Relaxed structures: P63/mmc Tm(10-10) on Fm-3m BaTe(100)

4 cells of Tm(10-10) on 3 of BaTe(100), with [1-210] along [001]; the film is strained by −1.1% and −4.1% in the plane and +1.6% along its normal. The learned potential PET-MAD placed the film on the substrate, for up to three pairs of terminations. DFT then relaxed up to 6 Å on each side of the interface, with the rest of the substrate held and the rest of the film rigid, and the same atoms of each slab alone.

The interface (Ba18Te18Tm32), relaxed in r2SCAN+rVV10:
68
Lattice="4.9642 4.9642 0 -9.9285 4.9642 0 0 0 44.8" pbc="T T F"
Te 0.005 0.005 6.853
Ba -2.476 2.485 6.933
Te -4.959 4.969 6.853
Te 0.005 4.969 6.853
Ba -7.44 7.449 6.933
Ba -2.476 7.449 6.933
Ba 0.006 0.006 10.334
Ba -4.958 4.97 10.334
Ba 0.006 4.97 10.334
Te -2.478 2.489 10.354
Te 2.486 2.489 10.354
Te -2.478 7.453 10.354
Te 0 0 13.856
Ba -2.482 2.482 13.856
Ba 2.482 2.482 13.856
Te -4.964 4.964 13.856
Te 0 4.964 13.856
Ba -2.482 7.446 13.856
Ba 0 0 17.366
Te -2.482 2.482 17.366
Te 2.482 2.482 17.366
Ba -4.964 4.964 17.366
Ba 0 4.964 17.366
Te -2.482 7.446 17.366
Ba 2.477 2.48 20.838
Ba -2.505 2.5 20.942
Te -4.977 4.969 20.886
Te 0.005 4.956 20.886
Te 4.961 4.961 20.855
Ba -2.467 7.424 20.942
Ba -4.962 9.912 24.224
Ba 0.101 4.849 24.347
Ba -5.095 5.08 24.343
Te 2.467 2.483 24.408
Te -2.646 2.633 24.793
Te -2.344 7.292 24.773
Tm -2.507 4.973 27.138
Tm -0.026 7.454 27.141
Tm 1.312 1.358 27.256
Tm 3.588 3.636 27.255
Tm -1.857 1.841 27.998
Tm -3.168 8.114 27.987
Tm 0.556 4.394 28.409
Tm -5.577 5.556 28.398
Tm -3.663 3.646 30.139
Tm 4.934 4.976 30.141
Tm -1.364 6.308 30.136
Tm 2.454 2.492 30.246
Tm -0.642 3.127 31.259
Tm -6.845 4.367 31.255
Tm 1.819 5.585 31.258
Tm -4.384 6.824 31.257
Tm 1.209 1.252 33.295
Tm 3.691 3.734 33.295
Tm -2.514 4.975 33.295
Tm -0.032 7.457 33.295
Tm -1.894 1.873 34.44
Tm 0.588 4.356 34.44
Tm -5.618 5.597 34.44
Tm -3.135 8.079 34.44
Tm 2.449 2.491 36.405
Tm -3.756 3.732 36.405
Tm 4.931 4.973 36.405
Tm -1.274 6.214 36.405
Tm -0.656 3.115 37.625
Tm -6.861 4.356 37.625
Tm 1.826 5.597 37.625
Tm -4.379 6.838 37.625

The strained slab of P63/mmc Tm(10-10) alone (Tm32), relaxed in r2SCAN+rVV10:
32
Lattice="4.9642 4.9642 0 -9.9285 4.9642 0 0 0 24" pbc="T T F"
Tm 1.195 1.249 6.9
Tm 3.677 3.731 6.901
Tm -2.526 4.97 6.9
Tm -0.044 7.452 6.901
Tm -1.907 1.868 8.062
Tm 0.575 4.35 8.062
Tm -5.63 5.591 8.06
Tm -3.148 8.073 8.06
Tm 2.437 2.489 9.9
Tm -3.768 3.73 9.9
Tm 4.919 4.971 9.9
Tm -1.286 6.212 9.9
Tm -0.666 3.109 11.016
Tm -6.871 4.35 11.015
Tm 1.817 5.591 11.016
Tm -4.389 6.832 11.015
Tm 1.194 1.246 13.082
Tm 3.676 3.728 13.082
Tm -2.529 4.969 13.082
Tm -0.047 7.451 13.082
Tm -1.909 1.867 14.227
Tm 0.573 4.349 14.227
Tm -5.633 5.59 14.227
Tm -3.151 8.073 14.227
Tm 2.434 2.485 16.192
Tm -3.771 3.726 16.192
Tm 4.916 4.967 16.192
Tm -1.289 6.208 16.192
Tm -0.671 3.109 17.413
Tm -6.876 4.35 17.413
Tm 1.811 5.591 17.413
Tm -4.394 6.832 17.413
